Relaxed point defects in Ca3SbBO3 (P63/mmc)

Each is one defect in a periodic cell, named by the atoms that it adds and removes. Nearby atoms may have rearranged, and its site needn't be the most stable one. Unless it was free, the lattice is the bulk crystal's, which may come from another functional.

Na in place of one Ca atom (B8Ca23NaO24Sb8, charge -1), relaxed in r2SCAN:
64
Lattice="10.2646 0 0 5.1323 8.8894 0 0 0 12.7817" pbc="T T T"
Ca 10.258 5.92 1.448
Ca 2.491 1.438 1.487
Ca 7.757 1.445 1.482
Ca 5.127 6.004 1.485
Ca 5.129 0.004 3.196
O 3.935 2.275 3.192
O 6.315 2.269 3.193
O 9.052 2.336 3.193
O 11.461 2.328 3.193
B 5.127 2.963 3.193
B 10.258 2.985 3.193
O 5.125 4.339 3.192
Ca 2.565 4.44 3.191
Ca 7.686 4.438 3.187
O 10.263 4.364 3.193
O 6.545 6.677 3.194
O 8.905 6.702 3.193
O 11.609 6.708 3.191
O 13.97 6.675 3.194
B 7.713 7.394 3.192
B 12.804 7.395 3.194
O 7.75 8.764 3.192
O 12.771 8.765 3.192
Na 15.392 8.888 3.197
Ca 2.494 1.442 4.9
Ca 7.754 1.445 4.9
Ca 10.261 5.929 4.938
Ca 5.124 6.002 4.902
Sb 5.13 0.005 6.402
Sb 10.262 -0.001 6.405
Sb 2.563 4.441 6.402
Sb 7.702 4.45 6.393
Ca 5.134 2.967 7.82
Ca 10.267 2.968 7.828
Ca 7.699 7.411 7.826
Ca 12.838 7.415 7.827
Ca 5.136 0.006 9.582
Ca 10.267 0.006 9.588
O 2.573 0.112 9.582
O 7.7 0.112 9.583
B 2.568 1.487 9.583
B 7.701 1.487 9.584
O 1.38 2.179 9.582
O 3.759 2.175 9.582
O 6.511 2.176 9.583
O 8.891 2.176 9.583
Ca 7.699 4.45 9.582
Ca 12.833 4.451 9.587
O 5.136 4.557 9.583
O 10.268 4.558 9.584
B 5.135 5.932 9.583
B 10.269 5.933 9.583
O 3.944 6.619 9.583
O 6.326 6.62 9.583
O 9.078 6.621 9.583
O 11.459 6.621 9.583
Ca 5.136 2.971 11.348
Ca 10.266 2.963 11.341
Ca 7.696 7.414 11.342
Ca 12.838 7.417 11.339
Sb 5.131 0.001 12.771
Sb 10.261 0 12.752
Sb 2.568 4.447 12.773
Sb 7.702 4.45 12.769

Na in place of one Ca atom (B8Ca23NaO24Sb8, atomic moments summing to 0.4 μB), loosely relaxed in r2SCAN:
64
Lattice="10.2646 0 0 5.1323 8.8894 0 0 0 12.7817" pbc="T T T"
Sb 2.576 4.45 0.005
Sb 5.134 8.878 0.003
Ca 2.574 1.485 1.428
Ca 7.701 1.48 1.434
Ca 5.133 5.926 1.416
Ca 10.274 5.931 1.426
Ca 5.147 0.01 3.193
Ca 10.267 0.006 3.172
O 3.946 2.277 3.188
O 6.328 2.276 3.191
O 9.081 2.279 3.187
O 11.463 2.279 3.196
B 5.138 2.964 3.185
B 10.272 2.966 3.192
O 5.137 4.339 3.177
O 10.272 4.342 3.196
Ca 2.576 4.449 3.157
Ca 7.705 4.442 3.173
O 6.517 6.723 3.156
O 8.896 6.723 3.181
O 11.645 6.722 3.185
O 14.025 6.721 3.175
B 7.707 7.411 3.173
B 12.835 7.41 3.183
O 7.705 8.785 3.181
O 12.835 8.785 3.188
Ca 2.575 1.473 4.927
Ca 7.719 1.488 4.936
Ca 5.162 5.948 4.89
Ca 10.267 5.942 4.922
Sb 2.592 4.458 6.367
Sb 7.679 4.451 6.36
Sb 5.131 8.863 6.362
Sb 10.265 8.888 6.369
Na 10.23 2.937 7.91
Ca 5.135 2.953 7.866
Ca 7.675 7.394 7.853
Ca 12.832 7.413 7.862
O 2.571 0.097 9.574
O 7.681 0.1 9.582
Ca 10.262 0.1 9.57
B 2.566 1.473 9.619
B 7.69 1.476 9.63
O 3.761 2.157 9.574
O 6.497 2.163 9.58
Ca 7.787 4.389 9.574
Ca 12.736 4.386 9.589
O 5.119 4.546 9.567
B 5.128 5.921 9.569
B 10.263 5.925 9.616
O 3.942 6.616 9.567
O 6.323 6.6 9.573
O 9.075 6.62 9.57
O 11.455 6.615 9.572
Ca 10.254 8.878 9.588
O 1.387 2.157 9.698
O 8.87 2.154 9.718
O 10.262 4.562 9.697
Ca 5.124 2.981 11.314
Ca 7.676 7.392 11.308
Ca 12.847 7.389 11.312
Ca 10.267 2.959 11.372
Sb 5.136 0 12.766
Sb 7.691 4.448 12.78

One interstitial Na atom (B8Ca24NaO24Sb8, charge +1), relaxed in r2SCAN:
65
Lattice="10.2646 0 0 5.1323 8.8894 0 0 0 12.7817" pbc="T T T"
Sb 5.123 0.053 0.002
Sb 2.602 4.404 0.002
Na 5.126 2.954 1.096
Ca 10.252 5.911 1.448
Ca 2.435 1.398 1.48
Ca 7.808 1.399 1.48
Ca 5.122 6.051 1.48
O 3.933 2.261 3.24
O 6.306 2.267 3.242
O 9.064 2.258 3.231
O 11.441 2.259 3.23
B 10.252 2.949 3.218
O 5.115 4.319 3.242
O 10.251 4.323 3.184
Ca 7.708 4.441 3.212
Ca 12.799 4.442 3.222
O 6.496 6.707 3.232
O 8.878 6.706 3.185
O 11.63 6.701 3.184
O 14.012 6.715 3.23
B 7.687 7.392 3.219
B 12.817 7.393 3.218
O 7.681 8.766 3.23
O 12.815 8.767 3.229
Ca 10.253 8.85 3.218
Ca 15.386 8.875 3.282
B 5.118 2.949 3.366
Ca 2.549 1.464 4.986
Ca 7.693 1.464 4.987
Ca 5.12 5.921 4.988
Ca 10.256 5.912 4.954
Sb 7.705 4.443 6.367
Sb 12.81 4.444 6.369
Sb 10.257 8.864 6.367
Sb 15.389 8.881 6.408
Ca 5.131 2.957 7.719
Ca 10.259 2.955 7.816
Ca 7.693 7.399 7.815
Ca 12.827 7.401 7.814
B 2.557 1.471 9.529
B 7.704 1.47 9.531
O 3.746 2.157 9.456
O 6.515 2.158 9.459
Ca 7.715 4.449 9.529
Ca 12.807 4.448 9.537
O 5.131 4.556 9.461
B 5.129 5.929 9.532
Ca 10.26 8.861 9.537
O 2.562 0.097 9.569
O 7.698 0.097 9.57
O 1.37 2.162 9.568
O 8.891 2.16 9.57
O 10.262 4.545 9.587
B 10.262 5.92 9.584
O 3.938 6.611 9.569
O 6.32 6.613 9.571
O 9.071 6.608 9.586
O 11.453 6.607 9.584
Ca 5.128 8.882 9.569
Ca 5.128 2.955 11.07
Ca 10.262 2.945 11.311
Ca 7.688 7.407 11.312
Ca 12.835 7.406 11.311
Sb 7.642 4.406 12.777
Sb 5.125 8.867 12.78

One interstitial Na atom (B8Ca24NaO24Sb8, charge -1), loosely relaxed in r2SCAN:
65
Lattice="10.2646 0 0 5.1323 8.8894 0 0 0 12.7817" pbc="T T T"
Sb 5.132 8.867 0.025
Na 5.129 2.937 1.293
Ca 2.462 1.396 1.539
Ca 7.798 1.394 1.536
Ca 10.259 5.899 1.467
Ca 5.129 6.021 1.538
O 3.941 2.24 3.146
O 6.335 2.257 3.131
O 5.117 4.32 3.136
Ca 5.129 0.012 3.215
B 10.262 2.936 3.247
O 10.253 4.309 3.171
Ca 2.593 4.403 3.212
Ca 7.666 4.396 3.206
O 8.885 6.696 3.176
O 11.64 6.685 3.179
O 9.078 2.243 3.275
O 11.455 2.257 3.276
O 6.509 6.69 3.278
O 14.017 6.701 3.276
B 7.695 7.379 3.25
B 12.823 7.379 3.251
O 7.692 8.752 3.276
O 12.814 8.752 3.275
Ca 5.127 8.863 3.394
B 5.134 2.941 3.667
Ca 10.261 5.898 4.945
Ca 2.744 1.56 4.988
Ca 7.511 1.565 4.987
Ca 5.131 5.688 4.989
Sb 7.803 4.48 6.396
Sb 12.726 4.474 6.399
Sb 10.259 8.745 6.402
Sb 5.129 8.866 6.447
Ca 5.137 2.939 7.577
Ca 10.268 2.944 7.803
Ca 7.703 7.386 7.804
Ca 12.824 7.382 7.799
O 3.758 2.144 9.447
O 6.519 2.147 9.444
O 5.138 4.537 9.447
B 2.569 1.46 9.533
B 7.704 1.458 9.532
Ca 7.719 4.434 9.515
Ca 12.819 4.43 9.521
B 5.134 5.909 9.53
Ca 10.265 8.85 9.521
O 2.569 0.086 9.584
O 7.699 0.084 9.583
O 8.895 2.143 9.582
O 1.381 2.15 9.581
O 10.266 4.528 9.614
B 10.266 5.904 9.608
O 3.942 6.592 9.579
O 6.323 6.596 9.58
O 9.075 6.592 9.627
O 11.456 6.591 9.608
Ca 5.133 8.869 9.564
Ca 5.136 2.941 11.081
Ca 10.269 2.937 11.317
Ca 7.694 7.391 11.32
Ca 12.836 7.387 11.316
Sb 5.129 0.017 12.769
Sb 2.603 4.396 12.764
Sb 7.657 4.396 12.76

One interstitial Na atom (B8Ca24NaO24Sb8, atomic moments summing to 0.3 μB), loosely relaxed in r2SCAN:
65
Lattice="10.2646 0 0 5.1323 8.8894 0 0 0 12.7817" pbc="T T T"
Sb 5.13 0.032 0.007
Sb 2.612 4.393 0.002
Sb 5.131 8.868 0.02
Na 5.13 2.941 1.222
Ca 2.452 1.391 1.517
Ca 7.803 1.392 1.515
Ca 10.26 5.898 1.465
Ca 5.128 6.029 1.516
O 3.942 2.242 3.207
O 6.326 2.258 3.19
B 10.26 2.936 3.241
O 5.118 4.314 3.195
O 10.251 4.309 3.187
Ca 2.563 4.418 3.228
Ca 7.696 4.417 3.218
O 8.886 6.698 3.19
O 11.639 6.686 3.193
B 7.694 7.379 3.242
B 12.824 7.38 3.244
Ca 10.26 8.861 3.227
O 9.077 2.24 3.261
O 11.453 2.254 3.261
O 6.506 6.69 3.262
O 14.02 6.703 3.263
O 7.686 8.753 3.26
O 12.817 8.754 3.26
Ca 5.126 8.862 3.344
B 5.132 2.939 3.524
Ca 2.642 1.5 5.001
Ca 7.608 1.508 5.001
Ca 5.13 5.799 5.003
Ca 10.261 5.898 4.964
Sb 7.767 4.459 6.393
Sb 12.763 4.453 6.386
Sb 10.261 8.788 6.387
Sb 5.128 8.862 6.422
Ca 5.137 2.941 7.647
Ca 10.268 2.947 7.814
Ca 7.707 7.383 7.813
Ca 12.825 7.381 7.81
B 2.567 1.458 9.533
B 7.707 1.457 9.532
O 3.756 2.143 9.455
O 6.52 2.145 9.453
Ca 7.718 4.433 9.528
Ca 12.819 4.43 9.535
O 5.137 4.538 9.455
B 5.136 5.911 9.532
Ca 10.266 8.85 9.535
O 2.569 0.084 9.578
O 7.702 0.083 9.577
O 1.379 2.149 9.577
O 8.896 2.145 9.577
O 10.267 4.529 9.613
B 10.268 5.904 9.606
O 3.944 6.594 9.575
O 6.326 6.596 9.576
O 9.077 6.592 9.618
O 11.458 6.591 9.606
Ca 5.136 8.869 9.564
Ca 5.136 2.94 11.08
Ca 10.269 2.931 11.318
Ca 7.692 7.393 11.32
Ca 12.841 7.391 11.316
Sb 7.652 4.398 12.772

One interstitial Ag atom (AgB8Ca24O24Sb8, charge +1), relaxed in r2SCAN:
65
Lattice="10.2646 0 0 5.1323 8.8894 0 0 0 12.7817" pbc="T T T"
Sb 5.14 0.069 0.039
Sb 2.657 4.377 0.048
Sb 7.606 4.369 0.033
Sb 5.133 8.866 0.051
Ag 5.103 2.912 0.843
Ca 2.474 1.403 1.534
Ca 7.774 1.409 1.531
Ca 10.257 5.894 1.517
Ca 5.129 5.987 1.533
O 10.253 4.309 3.218
O 8.886 6.695 3.218
O 11.635 6.687 3.218
O 3.931 2.239 3.328
O 6.319 2.245 3.326
O 9.07 2.243 3.272
O 11.446 2.248 3.272
B 10.257 2.936 3.256
O 5.12 4.31 3.342
Ca 2.573 4.41 3.27
Ca 7.68 4.409 3.256
O 6.505 6.686 3.271
O 14.016 6.695 3.269
B 7.693 7.376 3.255
B 12.823 7.377 3.253
O 7.683 8.75 3.269
O 12.821 8.751 3.267
Ca 5.125 8.86 3.295
Ca 10.259 8.87 3.265
B 5.124 2.931 3.365
Ca 2.543 1.441 5.029
Ca 7.711 1.442 5.03
Ca 5.128 5.918 5.031
Ca 10.262 5.898 4.979
Sb 7.73 4.436 6.408
Sb 12.8 4.435 6.405
Sb 10.266 8.823 6.407
Sb 5.132 8.869 6.436
Ca 5.137 2.945 7.689
Ca 10.268 2.949 7.847
Ca 7.708 7.386 7.845
Ca 12.828 7.386 7.844
O 3.744 2.139 9.429
O 6.533 2.138 9.42
O 5.14 4.556 9.421
B 2.559 1.454 9.538
B 7.718 1.454 9.533
Ca 7.735 4.442 9.549
B 5.138 5.925 9.532
O 2.567 0.082 9.598
O 7.711 0.082 9.595
O 1.374 2.147 9.599
O 8.902 2.147 9.598
Ca 12.807 4.438 9.56
O 3.946 6.604 9.594
O 6.33 6.604 9.595
Ca 10.268 8.84 9.557
Ca 5.138 8.869 9.586
O 10.271 4.532 9.669
B 10.271 5.908 9.662
O 9.08 6.595 9.663
O 11.462 6.595 9.66
Ca 5.144 2.95 10.977
Ca 12.874 7.409 11.347
Ca 10.269 2.899 11.352
Ca 7.666 7.408 11.351

One interstitial Ag atom (AgB8Ca24O24Sb8, charge -1), loosely relaxed in r2SCAN:
65
Lattice="10.2646 0 0 5.1323 8.8894 0 0 0 12.7817" pbc="T T T"
Sb 5.125 8.862 0.022
Ag 5.13 2.937 0.966
Ca 10.259 5.9 1.442
Ca 2.577 1.47 1.477
Ca 7.673 1.484 1.469
Ca 5.139 5.853 1.474
Ca 5.13 0.014 3.229
O 9.065 2.248 3.22
O 11.446 2.247 3.223
B 10.256 2.936 3.215
O 10.256 4.309 3.211
Ca 2.586 4.407 3.228
Ca 7.662 4.397 3.218
O 6.502 6.689 3.221
O 8.883 6.7 3.21
O 11.646 6.689 3.202
O 14.026 6.706 3.218
B 7.692 7.379 3.214
B 12.828 7.383 3.208
Ca 5.124 8.848 3.171
O 7.681 8.756 3.221
O 12.821 8.76 3.217
B 5.124 2.937 3.417
O 3.924 2.235 3.454
O 6.321 2.242 3.496
O 5.114 4.321 3.502
Ca 10.262 5.902 4.931
Ca 2.513 1.426 5.01
Ca 7.744 1.422 5.019
Ca 5.126 5.954 5.021
Sb 7.732 4.442 6.393
Sb 12.797 4.443 6.406
Sb 10.265 8.827 6.403
Sb 5.131 8.867 6.426
Ca 5.138 2.948 7.732
Ca 10.267 2.94 7.827
Ca 7.705 7.393 7.832
Ca 12.827 7.39 7.837
O 5.141 4.554 9.45
B 2.567 1.462 9.539
B 7.711 1.458 9.537
O 3.752 2.151 9.455
O 6.53 2.152 9.451
O 10.268 4.531 9.519
B 5.136 5.924 9.534
O 9.077 6.595 9.535
O 2.576 0.088 9.58
O 7.698 0.084 9.581
O 1.377 2.147 9.574
O 8.904 2.138 9.576
Ca 7.742 4.447 9.555
Ca 12.801 4.44 9.566
B 10.267 5.906 9.551
O 3.942 6.604 9.576
O 6.324 6.612 9.576
O 11.457 6.593 9.559
Ca 10.267 8.841 9.572
Ca 5.135 8.871 9.619
Ca 5.144 2.957 11.096
Ca 10.272 2.962 11.343
Ca 7.721 7.383 11.349
Ca 12.809 7.377 11.354
Sb 12.759 4.446 12.753
Sb 7.792 4.472 12.753
Sb 10.252 8.797 12.76

One interstitial Ag atom (AgB8Ca24O24Sb8, atomic moments summing to 0.4 μB), relaxed in r2SCAN:
65
Lattice="10.2646 0 0 5.1323 8.8894 0 0 0 12.7817" pbc="T T T"
Sb 2.575 4.408 0.015
Sb 7.699 4.419 0.005
Sb 5.128 8.86 0.039
Sb 10.262 8.884 0.026
Ag 5.102 2.921 0.894
Ca 2.515 1.429 1.514
Ca 7.721 1.449 1.51
Ca 5.135 5.92 1.509
Ca 10.255 5.892 1.473
B 10.256 2.935 3.244
O 10.253 4.308 3.22
Ca 7.674 4.405 3.246
O 8.884 6.696 3.219
O 11.639 6.688 3.214
B 7.691 7.376 3.242
B 12.826 7.378 3.237
O 12.824 8.753 3.25
Ca 5.12 8.856 3.242
Ca 10.261 8.875 3.248
O 9.069 2.242 3.258
O 11.447 2.247 3.257
Ca 2.577 4.41 3.257
O 6.503 6.685 3.257
O 14.02 6.696 3.253
O 7.681 8.751 3.253
O 3.931 2.237 3.39
O 6.32 2.242 3.411
B 5.124 2.932 3.407
O 5.119 4.312 3.424
Ca 2.533 1.435 5.024
Ca 7.723 1.434 5.029
Ca 5.127 5.932 5.034
Ca 10.261 5.898 4.96
Sb 7.729 4.438 6.408
Sb 12.799 4.438 6.406
Sb 10.263 8.834 6.401
Sb 5.133 8.864 6.445
Ca 5.138 2.944 7.723
Ca 10.268 2.943 7.847
Ca 7.702 7.389 7.848
Ca 12.833 7.388 7.851
O 6.532 2.139 9.446
O 5.14 4.552 9.448
B 7.718 1.454 9.549
O 3.749 2.141 9.454
B 5.138 5.922 9.549
O 2.569 0.083 9.605
O 7.71 0.081 9.604
B 2.562 1.456 9.553
O 1.377 2.147 9.603
O 8.903 2.145 9.603
Ca 7.74 4.444 9.558
Ca 12.804 4.437 9.567
O 10.271 4.531 9.588
B 10.27 5.907 9.605
O 3.945 6.601 9.602
O 6.329 6.603 9.603
O 9.08 6.595 9.594
O 11.461 6.595 9.609
Ca 10.267 8.838 9.57
Ca 5.14 8.871 9.623
Ca 5.148 2.949 11.043
Ca 10.269 2.95 11.362
Ca 7.709 7.385 11.363
Ca 12.835 7.387 11.361

One interstitial Li atom (B8Ca24LiO24Sb8, charge +1), relaxed in r2SCAN:
65
Lattice="10.2646 0 0 5.1323 8.8894 0 0 0 12.7817" pbc="T T T"
Sb 5.118 0.102 0.02
Sb 2.654 4.372 0.018
Sb 7.606 4.382 0.011
Sb 15.376 8.872 0.006
Li 5.059 2.886 1.164
Ca 10.252 5.911 1.45
Ca 2.44 1.402 1.467
Ca 7.79 1.418 1.474
Ca 5.128 6.014 1.477
O 3.945 2.266 3.153
O 6.313 2.271 3.214
O 9.068 2.261 3.229
O 11.446 2.263 3.229
B 10.256 2.951 3.216
O 5.12 4.325 3.233
O 10.255 4.326 3.178
Ca 7.704 4.44 3.21
Ca 12.807 4.443 3.21
O 6.499 6.708 3.229
O 8.881 6.708 3.177
O 11.633 6.701 3.171
O 14.015 6.715 3.226
B 7.69 7.394 3.214
B 12.82 7.393 3.21
O 7.686 8.769 3.227
O 12.816 8.768 3.224
Ca 10.257 8.851 3.207
B 5.127 2.955 3.312
Ca 15.382 8.871 3.266
Ca 10.26 5.918 4.947
Ca 2.552 1.465 4.969
Ca 7.7 1.463 4.981
Ca 5.124 5.924 4.986
Sb 7.71 4.446 6.372
Sb 12.815 4.441 6.372
Sb 5.131 8.882 6.398
Sb 10.257 8.869 6.362
Ca 5.135 2.958 7.737
Ca 10.264 2.958 7.824
Ca 7.7 7.401 7.822
Ca 12.826 7.401 7.821
B 2.562 1.473 9.54
B 7.706 1.471 9.538
O 3.751 2.16 9.474
O 6.519 2.161 9.473
Ca 7.71 4.444 9.542
O 5.135 4.557 9.476
B 5.132 5.93 9.538
O 2.568 0.099 9.575
O 7.699 0.097 9.573
O 1.375 2.164 9.573
O 8.895 2.159 9.573
Ca 12.821 4.44 9.55
O 10.264 4.545 9.613
B 10.264 5.921 9.608
O 3.94 6.612 9.572
O 6.323 6.615 9.573
O 9.073 6.608 9.611
O 11.455 6.608 9.608
Ca 5.131 8.883 9.567
Ca 10.263 8.878 9.551
Ca 5.137 2.959 11.116
Ca 10.264 2.935 11.319
Ca 7.679 7.413 11.321
Ca 12.844 7.41 11.318

One interstitial Li atom (B8Ca24LiO24Sb8, charge -1), relaxed in r2SCAN:
65
Lattice="10.2646 0 0 5.1323 8.8894 0 0 0 12.7817" pbc="T T T"
Sb 5.138 8.869 0.014
Ca 10.26 5.899 1.445
Ca 2.486 1.417 1.503
Ca 7.77 1.415 1.502
Ca 5.126 5.995 1.505
Li 5.122 2.939 1.628
O 3.942 2.249 3.092
O 6.323 2.262 3.07
O 5.118 4.315 3.078
O 10.25 4.311 3.148
Ca 5.129 0.004 3.183
B 10.261 2.938 3.228
Ca 2.586 4.409 3.18
Ca 7.672 4.406 3.174
O 8.887 6.703 3.152
O 11.637 6.691 3.154
B 7.694 7.385 3.229
B 12.823 7.384 3.231
O 9.075 2.246 3.258
O 11.456 2.261 3.257
O 6.51 6.691 3.26
O 14.014 6.701 3.26
O 7.691 8.758 3.255
O 12.812 8.757 3.257
Ca 5.124 8.867 3.372
B 5.135 2.942 3.682
Ca 7.502 1.575 4.95
Ca 10.262 5.896 4.924
Ca 2.751 1.568 4.956
Ca 5.13 5.685 4.952
Sb 7.795 4.475 6.4
Sb 12.733 4.466 6.408
Sb 10.255 8.765 6.409
Sb 5.131 8.867 6.426
Ca 5.135 2.942 7.616
Ca 10.27 2.949 7.807
Ca 7.701 7.388 7.809
Ca 12.831 7.384 7.805
B 7.701 1.465 9.55
O 3.763 2.151 9.492
O 6.513 2.154 9.489
Ca 2.568 4.428 9.529
Ca 7.706 4.43 9.531
O 5.14 4.534 9.486
B 5.137 5.907 9.547
Ca 10.267 8.869 9.534
O 2.572 0.091 9.587
O 7.7 0.09 9.585
B 2.574 1.466 9.551
O 1.384 2.155 9.585
O 8.893 2.151 9.585
O 10.267 4.532 9.616
B 10.267 5.908 9.609
O 3.946 6.594 9.583
O 6.326 6.596 9.584
O 9.076 6.597 9.626
O 11.458 6.595 9.608
Ca 5.134 8.872 9.574
Ca 5.136 2.951 11.183
Ca 10.27 2.941 11.321
Ca 7.698 7.394 11.322
Ca 12.836 7.389 11.315
Sb 5.128 0.042 12.775
Sb 2.617 4.392 12.768
Sb 7.649 4.398 12.762

One interstitial Li atom (B8Ca24LiO24Sb8, atomic moments summing to 0.4 μB), loosely relaxed in r2SCAN:
65
Lattice="10.2646 0 0 5.1323 8.8894 0 0 0 12.7817" pbc="T T T"
Sb 5.131 0.07 0.018
Sb 2.649 4.38 0.014
Sb 7.624 4.384 0.005
Sb 5.13 8.872 0.009
Li 5.133 2.941 1.437
Ca 2.477 1.41 1.493
Ca 7.78 1.409 1.489
Ca 10.26 5.901 1.46
Ca 5.128 6.003 1.49
O 6.318 2.262 3.126
O 5.117 4.311 3.133
O 3.945 2.248 3.151
O 9.074 2.245 3.245
O 11.453 2.257 3.245
B 10.26 2.937 3.226
O 10.251 4.312 3.175
Ca 2.56 4.421 3.201
Ca 7.697 4.422 3.191
O 6.506 6.69 3.245
O 8.885 6.702 3.177
O 11.64 6.69 3.18
O 14.02 6.703 3.246
B 7.692 7.384 3.227
B 12.826 7.384 3.228
O 7.685 8.758 3.243
O 12.817 8.758 3.243
Ca 10.259 8.863 3.212
Ca 5.125 8.865 3.321
B 5.131 2.942 3.514
Ca 10.262 5.904 4.947
Ca 2.646 1.505 4.973
Ca 7.602 1.513 4.97
Ca 5.13 5.798 4.972
Sb 7.758 4.458 6.388
Sb 12.771 4.454 6.399
Sb 10.261 8.804 6.399
Sb 5.131 8.869 6.413
Ca 5.139 2.945 7.675
Ca 10.266 2.949 7.821
Ca 7.705 7.388 7.819
Ca 12.826 7.388 7.817
B 2.57 1.464 9.546
B 7.703 1.463 9.547
O 3.76 2.149 9.484
O 6.515 2.152 9.487
Ca 7.707 4.43 9.547
O 5.137 4.537 9.486
B 5.135 5.91 9.545
Ca 5.135 8.873 9.544
Ca 10.266 8.868 9.549
O 2.57 0.089 9.581
O 7.701 0.088 9.582
O 8.894 2.15 9.582
O 1.381 2.154 9.58
Ca 2.566 4.427 9.556
O 10.267 4.533 9.624
B 10.267 5.908 9.618
O 3.944 6.597 9.578
O 6.326 6.597 9.579
O 9.077 6.597 9.629
O 11.458 6.596 9.618
Ca 5.135 2.945 11.163
Ca 10.269 2.935 11.323
Ca 7.691 7.398 11.324
Ca 12.842 7.394 11.319

One interstitial N atom (B8Ca24NO24Sb8, charge -3), relaxed in r2SCAN:
65
Lattice="10.2646 0 0 5.1323 8.8894 0 0 0 12.7817" pbc="T T T"
N 5.105 2.882 1.265
Ca 7.334 1.639 1.402
Ca 2.905 1.684 1.394
Ca 5.138 5.577 1.396
Ca 10.257 5.91 1.518
B 5.116 2.947 2.769
Ca 0.011 0.007 2.973
O 9.082 2.17 3.105
O 11.461 2.358 3.142
O 6.576 6.649 3.121
O 14.084 6.807 3.107
O 12.676 8.735 3.132
O 7.625 8.796 3.109
Ca 5.092 0.149 3.225
B 10.218 2.945 3.162
Ca 7.581 4.347 3.234
Ca 2.677 4.368 3.235
B 7.713 7.422 3.154
B 12.828 7.369 3.158
O 10.095 4.312 3.263
O 5.09 4.365 3.308
O 11.73 6.544 3.259
O 8.952 6.832 3.255
O 3.913 2.24 3.368
O 6.35 2.29 3.359
Ca 7.695 1.43 4.883
Ca 2.522 1.477 4.896
Ca 5.143 5.95 4.864
Ca 10.258 5.913 4.925
Sb 15.39 8.879 6.349
Sb 7.696 4.435 6.431
Sb 12.827 4.441 6.436
Sb 10.255 8.876 6.431
Ca 10.265 2.977 7.835
Ca 7.715 7.39 7.831
Ca 12.815 7.392 7.832
Ca 5.13 2.956 7.922
O 10.275 4.545 9.542
O 9.072 6.6 9.537
O 11.454 6.614 9.539
Ca 5.134 0.025 9.635
O 2.564 0.098 9.552
O 7.713 0.1 9.55
B 2.571 1.474 9.582
B 7.699 1.477 9.582
O 1.375 2.155 9.555
O 3.757 2.159 9.634
O 6.51 2.155 9.632
O 8.892 2.163 9.56
Ca 2.598 4.419 9.641
Ca 7.66 4.416 9.642
O 5.131 4.545 9.638
B 5.132 5.914 9.584
B 10.267 5.92 9.55
O 3.943 6.609 9.555
O 6.32 6.609 9.555
Ca 5.13 8.88 9.569
Ca 10.268 2.961 11.343
Ca 7.706 7.394 11.338
Ca 12.822 7.399 11.34
Ca 5.122 2.939 11.78
Sb 7.878 4.536 12.73
Sb 12.635 4.564 12.728
Sb 10.258 8.617 12.711
Sb 5.13 8.878 12.685

One interstitial N atom (B8Ca24NO24Sb8, charge -1), loosely relaxed in r2SCAN:
65
Lattice="10.2646 0 0 5.1323 8.8894 0 0 0 12.7817" pbc="T T T"
Sb 7.712 4.491 0.014
Sb 12.804 4.477 0.015
N 5.162 1.475 0.912
Ca 2.8 1.556 1.406
Ca 7.495 1.562 1.424
Ca 10.262 5.857 1.508
Ca 5.129 5.962 1.454
Ca 5.139 0.141 3.035
Ca 10.275 0.093 3.105
O 7.784 8.821 3.12
O 12.738 8.821 3.126
O 9.074 2.274 3.217
O 11.462 2.281 3.216
B 10.266 2.958 3.237
O 5.126 4.433 3.215
Ca 12.824 4.445 3.231
Ca 7.697 4.457 3.237
O 8.869 6.697 3.217
O 11.661 6.694 3.202
O 6.497 6.816 3.185
O 14.034 6.82 3.182
B 7.719 7.447 3.17
B 12.81 7.447 3.167
B 5.132 3.058 3.319
O 10.259 4.335 3.279
O 3.932 2.397 3.377
O 6.335 2.405 3.393
Ca 5.126 6.01 4.93
Ca 10.267 5.985 4.95
Ca 2.568 1.472 4.95
Ca 7.699 1.471 4.956
Sb 5.132 -0.001 6.364
Sb 10.266 0.023 6.365
Sb 2.578 4.446 6.422
Sb 7.689 4.449 6.425
Ca 10.262 3 7.85
Ca 7.694 7.374 7.826
Ca 12.832 7.374 7.827
Ca 5.138 2.939 7.895
O 2.511 0.087 9.533
O 7.749 0.082 9.541
Ca 10.262 8.85 9.529
Ca 10.26 0.015 9.558
B 2.556 1.459 9.586
B 7.707 1.455 9.595
O 3.763 2.112 9.642
O 1.382 2.18 9.582
O 8.882 2.172 9.586
Ca 2.616 4.397 9.642
Ca 7.651 4.401 9.63
O 5.133 4.502 9.628
O 10.257 4.547 9.616
B 5.129 5.872 9.577
B 10.26 5.92 9.596
O 3.942 6.564 9.555
O 6.315 6.567 9.553
O 9.072 6.614 9.585
O 11.452 6.608 9.584
O 6.502 2.111 9.657
Ca 7.618 7.389 11.304
Ca 12.89 7.374 11.308
Ca 10.267 2.969 11.356
Ca 5.131 2.77 11.59
Sb 10.244 8.531 12.646
Sb 10.25 0.039 12.746
